Relaxed structures from a DFT study of CCCC adsorbed on Ir(211)

They can include metastable forms and reference structures, such as a clean host or a free molecule. Learned potentials proposed many of the starting structures, and made any amorphous part.

A slab (C4Ir72), relaxed in rev-vdW-DF2 with the first 36 atoms held:
76
Lattice="10.5678 0 0 -2.1136 10.3543 0 0 0 22.5" pbc="T T F"
Ir 9.511 0.863 6
Ir 7.397 2.589 6
Ir 5.284 4.314 6
Ir 3.17 6.04 6
Ir 1.057 7.766 6
Ir -1.057 9.492 6
Ir 3.523 0 6.788
Ir 1.409 1.726 6.788
Ir -0.705 3.451 6.788
Ir 7.75 5.177 6.788
Ir 5.636 6.903 6.788
Ir 3.523 8.629 6.788
Ir 5.988 0.863 7.575
Ir 3.875 2.589 7.575
Ir 1.761 4.314 7.575
Ir -0.352 6.04 7.575
Ir 8.102 7.766 7.575
Ir 5.988 9.492 7.575
Ir 0 0 8.363
Ir 8.454 1.726 8.363
Ir 6.341 3.451 8.363
Ir 4.227 5.177 8.363
Ir 2.114 6.903 8.363
Ir 0 8.629 8.363
Ir 2.466 0.863 9.151
Ir 0.352 2.589 9.151
Ir 8.806 4.314 9.151
Ir 6.693 6.04 9.151
Ir 4.579 7.766 9.151
Ir 2.466 9.492 9.151
Ir 7.045 0 9.938
Ir 4.932 1.726 9.938
Ir 2.818 3.451 9.938
Ir 0.705 5.177 9.938
Ir -1.409 6.903 9.938
Ir 7.045 8.629 9.938
Ir 9.512 0.864 10.704
Ir 7.395 2.58 10.705
Ir 5.279 4.293 10.703
Ir 3.156 6.022 10.678
Ir 1.037 7.756 10.703
Ir -1.065 9.487 10.705
Ir 1.389 1.704 11.469
Ir 9.846 3.428 11.469
Ir 7.725 5.163 11.499
Ir 5.622 6.893 11.467
Ir 3.516 8.613 11.467
Ir 1.4 10.327 11.499
Ir 1.752 4.303 12.244
Ir 5.998 9.503 12.244
Ir 6.002 0.855 12.251
Ir 3.879 2.574 12.262
Ir -0.368 6.041 12.262
Ir 8.092 7.778 12.251
Ir 4.226 5.141 13.019
Ir 2.079 6.895 13.019
Ir 6.354 3.398 13.112
Ir -0.055 8.631 13.112
Ir 0.002 0.019 13.158
Ir 8.472 1.732 13.157
Ir 2.457 0.85 13.8
Ir 0.367 2.607 13.81
Ir 8.795 4.303 13.8
Ir 6.673 5.982 13.954
Ir 4.621 7.817 13.966
Ir 2.412 9.46 13.954
Ir 7.029 0.007 14.516
Ir 4.883 1.645 14.508
Ir 9.09 6.84 14.508
Ir 7.055 8.614 14.516
Ir 2.825 3.433 14.558
Ir 0.686 5.18 14.558
C 4.835 5.966 14.839
C 2.764 7.657 14.839
C 3.552 5.327 15.118
C 2.396 6.271 15.118

A slab (C4Ir72), relaxed in rev-vdW-DF2 with the first 36 atoms held:
76
Lattice="10.5678 0 0 -2.1136 10.3543 0 0 0 22.5" pbc="T T F"
Ir 9.511 0.863 6
Ir 7.397 2.589 6
Ir 5.284 4.314 6
Ir 3.17 6.04 6
Ir 1.057 7.766 6
Ir -1.057 9.492 6
Ir 3.523 0 6.788
Ir 1.409 1.726 6.788
Ir -0.705 3.451 6.788
Ir 7.75 5.177 6.788
Ir 5.636 6.903 6.788
Ir 3.523 8.629 6.788
Ir 5.988 0.863 7.575
Ir 3.875 2.589 7.575
Ir 1.761 4.314 7.575
Ir -0.352 6.04 7.575
Ir 8.102 7.766 7.575
Ir 5.988 9.492 7.575
Ir 0 0 8.363
Ir 8.454 1.726 8.363
Ir 6.341 3.451 8.363
Ir 4.227 5.177 8.363
Ir 2.114 6.903 8.363
Ir 0 8.629 8.363
Ir 2.466 0.863 9.151
Ir 0.352 2.589 9.151
Ir 8.806 4.314 9.151
Ir 6.693 6.04 9.151
Ir 4.579 7.766 9.151
Ir 2.466 9.492 9.151
Ir 7.045 0 9.938
Ir 4.932 1.726 9.938
Ir 2.818 3.451 9.938
Ir 0.705 5.177 9.938
Ir -1.409 6.903 9.938
Ir 7.045 8.629 9.938
Ir 9.503 0.85 10.689
Ir 7.378 2.575 10.704
Ir 5.273 4.309 10.707
Ir 3.164 6.029 10.708
Ir 1.044 7.745 10.711
Ir -1.069 9.476 10.694
Ir 1.401 1.713 11.471
Ir 9.847 3.429 11.483
Ir 7.724 5.156 11.464
Ir 5.616 6.88 11.468
Ir 3.508 8.604 11.465
Ir 1.382 10.325 11.487
Ir 8.088 7.741 12.225
Ir 5.973 9.485 12.225
Ir 5.992 0.864 12.274
Ir 3.873 2.59 12.26
Ir 1.758 4.309 12.259
Ir -0.346 6.039 12.261
Ir -0.005 0.025 13.05
Ir 8.418 1.767 13.041
Ir 6.328 3.448 13.136
Ir 4.221 5.183 13.149
Ir 0.021 8.614 13.147
Ir 2.113 6.906 13.153
Ir 8.782 4.337 13.798
Ir 6.679 5.989 13.782
Ir 4.553 7.749 13.779
Ir 2.502 9.477 13.796
Ir 2.512 0.841 13.921
Ir 0.287 2.611 13.931
Ir 4.907 1.659 14.515
Ir 2.77 3.406 14.511
Ir 0.641 5.123 14.51
Ir 9.119 6.881 14.541
Ir 7.109 0.015 14.56
Ir 7.043 8.595 14.552
C -1.382 8.926 14.823
C 0.967 0 15.005
C 9.047 0.222 15.034
C 10.344 0.899 15.024

A slab (C4Ir72), relaxed in rev-vdW-DF2 with the first 36 atoms held:
76
Lattice="10.5678 0 0 -2.1136 10.3543 0 0 0 22.5" pbc="T T F"
Ir 9.511 0.863 6
Ir 7.397 2.589 6
Ir 5.284 4.314 6
Ir 3.17 6.04 6
Ir 1.057 7.766 6
Ir -1.057 9.492 6
Ir 3.523 0 6.788
Ir 1.409 1.726 6.788
Ir -0.705 3.451 6.788
Ir 7.75 5.177 6.788
Ir 5.636 6.903 6.788
Ir 3.523 8.629 6.788
Ir 5.988 0.863 7.575
Ir 3.875 2.589 7.575
Ir 1.761 4.314 7.575
Ir -0.352 6.04 7.575
Ir 8.102 7.766 7.575
Ir 5.988 9.492 7.575
Ir 0 0 8.363
Ir 8.454 1.726 8.363
Ir 6.341 3.451 8.363
Ir 4.227 5.177 8.363
Ir 2.114 6.903 8.363
Ir 0 8.629 8.363
Ir 2.466 0.863 9.151
Ir 0.352 2.589 9.151
Ir 8.806 4.314 9.151
Ir 6.693 6.04 9.151
Ir 4.579 7.766 9.151
Ir 2.466 9.492 9.151
Ir 7.045 0 9.938
Ir 4.932 1.726 9.938
Ir 2.818 3.451 9.938
Ir 0.705 5.177 9.938
Ir -1.409 6.903 9.938
Ir 7.045 8.629 9.938
Ir 9.506 0.871 10.69
Ir 7.387 2.58 10.709
Ir 5.269 4.297 10.72
Ir 3.157 6.02 10.699
Ir 1.03 7.754 10.695
Ir -1.087 9.485 10.684
Ir 1.391 1.703 11.461
Ir 9.845 3.429 11.466
Ir 7.736 5.146 11.468
Ir 5.627 6.884 11.466
Ir 3.514 8.61 11.467
Ir 1.388 10.316 11.484
Ir -0.357 6.023 12.25
Ir 8.094 7.767 12.248
Ir 5.997 9.521 12.238
Ir 5.985 0.848 12.261
Ir 3.889 2.591 12.261
Ir 1.766 4.297 12.255
Ir 2.121 6.919 13.037
Ir 10.556 0.012 13.112
Ir 8.45 1.724 13.129
Ir 6.335 3.446 13.143
Ir -0.038 8.711 13.143
Ir 4.249 5.116 13.254
Ir 2.447 0.891 13.791
Ir 0.332 2.565 13.793
Ir 8.809 4.318 13.802
Ir 6.728 5.997 13.781
Ir 4.647 7.756 13.883
Ir 2.459 9.459 13.972
Ir 4.874 1.649 14.51
Ir 2.745 3.322 14.537
Ir 7.016 8.562 14.497
Ir 4.905 10.282 14.501
Ir 0.701 5.059 14.566
Ir 9.135 6.885 14.577
C 3.495 6.34 14.662
C 0.187 7.864 14.927
C 1.603 7.848 15.072
C 2.155 6.481 15.154

A slab (C4Ir72), relaxed in rev-vdW-DF2 with the first 36 atoms held:
76
Lattice="10.5678 0 0 -2.1136 10.3543 0 0 0 22.5" pbc="T T F"
Ir 9.511 0.863 6
Ir 7.397 2.589 6
Ir 5.284 4.314 6
Ir 3.17 6.04 6
Ir 1.057 7.766 6
Ir -1.057 9.492 6
Ir 3.523 0 6.788
Ir 1.409 1.726 6.788
Ir -0.705 3.451 6.788
Ir 7.75 5.177 6.788
Ir 5.636 6.903 6.788
Ir 3.523 8.629 6.788
Ir 5.988 0.863 7.575
Ir 3.875 2.589 7.575
Ir 1.761 4.314 7.575
Ir -0.352 6.04 7.575
Ir 8.102 7.766 7.575
Ir 5.988 9.492 7.575
Ir 0 0 8.363
Ir 8.454 1.726 8.363
Ir 6.341 3.451 8.363
Ir 4.227 5.177 8.363
Ir 2.114 6.903 8.363
Ir 0 8.629 8.363
Ir 2.466 0.863 9.151
Ir 0.352 2.589 9.151
Ir 8.806 4.314 9.151
Ir 6.693 6.04 9.151
Ir 4.579 7.766 9.151
Ir 2.466 9.492 9.151
Ir 7.045 0 9.938
Ir 4.932 1.726 9.938
Ir 2.818 3.451 9.938
Ir 0.705 5.177 9.938
Ir -1.409 6.903 9.938
Ir 7.045 8.629 9.938
Ir 9.501 0.849 10.692
Ir 7.381 2.572 10.712
Ir 5.274 4.308 10.707
Ir 3.166 6.029 10.707
Ir 1.044 7.746 10.711
Ir -1.068 9.479 10.692
Ir 1.401 1.716 11.467
Ir 9.842 3.425 11.486
Ir 7.726 5.156 11.464
Ir 5.616 6.878 11.469
Ir 3.507 8.601 11.464
Ir 1.387 10.328 11.486
Ir 8.093 7.743 12.219
Ir 5.968 9.478 12.219
Ir 5.989 0.867 12.266
Ir 3.874 2.588 12.258
Ir 1.761 4.313 12.258
Ir -0.348 6.041 12.266
Ir 0.013 0.016 13.042
Ir 8.433 1.747 13.11
Ir 6.338 3.449 13.144
Ir 4.227 5.177 13.147
Ir 2.112 6.9 13.144
Ir 0.025 8.612 13.11
Ir 8.783 4.344 13.799
Ir 6.68 6 13.781
Ir 4.544 7.745 13.781
Ir 2.5 9.475 13.799
Ir 2.514 0.829 13.921
Ir 0.309 2.629 13.921
Ir 4.902 1.659 14.512
Ir 2.781 3.406 14.511
Ir 0.645 5.135 14.512
Ir 9.126 6.909 14.544
Ir 7.036 8.617 14.538
Ir 4.946 10.323 14.545
C 9.039 0.349 14.886
C -1.464 8.927 14.884
C 10.369 0.937 15.008
C -1.155 10.347 15.008

A slab (C4Ir72), relaxed in rev-vdW-DF2 with the first 36 atoms held:
76
Lattice="10.5678 0 0 -2.1136 10.3543 0 0 0 22.5" pbc="T T F"
Ir 9.511 0.863 6
Ir 7.397 2.589 6
Ir 5.284 4.314 6
Ir 3.17 6.04 6
Ir 1.057 7.766 6
Ir -1.057 9.492 6
Ir 3.523 0 6.788
Ir 1.409 1.726 6.788
Ir -0.705 3.451 6.788
Ir 7.75 5.177 6.788
Ir 5.636 6.903 6.788
Ir 3.523 8.629 6.788
Ir 5.988 0.863 7.575
Ir 3.875 2.589 7.575
Ir 1.761 4.314 7.575
Ir -0.352 6.04 7.575
Ir 8.102 7.766 7.575
Ir 5.988 9.492 7.575
Ir 0 0 8.363
Ir 8.454 1.726 8.363
Ir 6.341 3.451 8.363
Ir 4.227 5.177 8.363
Ir 2.114 6.903 8.363
Ir 0 8.629 8.363
Ir 2.466 0.863 9.151
Ir 0.352 2.589 9.151
Ir 8.806 4.314 9.151
Ir 6.693 6.04 9.151
Ir 4.579 7.766 9.151
Ir 2.466 9.492 9.151
Ir 7.045 0 9.938
Ir 4.932 1.726 9.938
Ir 2.818 3.451 9.938
Ir 0.705 5.177 9.938
Ir -1.409 6.903 9.938
Ir 7.045 8.629 9.938
Ir 9.497 0.846 10.691
Ir 7.366 2.574 10.699
Ir 5.262 4.295 10.723
Ir 3.16 6.027 10.724
Ir 1.043 7.74 10.723
Ir -1.064 9.458 10.699
Ir 7.729 5.162 11.443
Ir 1.398 10.331 11.443
Ir 1.396 1.695 11.45
Ir 9.836 3.432 11.45
Ir 5.621 6.881 11.467
Ir 3.504 8.61 11.467
Ir 5.993 9.498 12.247
Ir 6 0.858 12.291
Ir 3.856 2.615 12.297
Ir 1.783 4.341 12.26
Ir -0.322 6.027 12.297
Ir 8.095 7.776 12.291
Ir 8.427 1.756 13.037
Ir -2.078 10.333 13.037
Ir 6.322 3.459 13.135
Ir 0.011 8.611 13.135
Ir 4.225 5.192 13.159
Ir 2.129 6.904 13.159
Ir 0.303 2.529 13.694
Ir 2.495 0.79 13.758
Ir 8.729 4.328 13.758
Ir 6.679 6.032 13.782
Ir 4.592 7.781 13.792
Ir 2.461 9.476 13.782
Ir 4.869 1.657 14.516
Ir 9.104 6.828 14.516
Ir 7.09 0.039 14.588
Ir 2.726 3.3 14.609
Ir 0.575 5.057 14.609
Ir 7.074 8.681 14.588
C 8.936 0.158 15.468
C 0.879 3.233 15.591
C 0.006 2.165 15.829
C 9.75 1.156 15.877
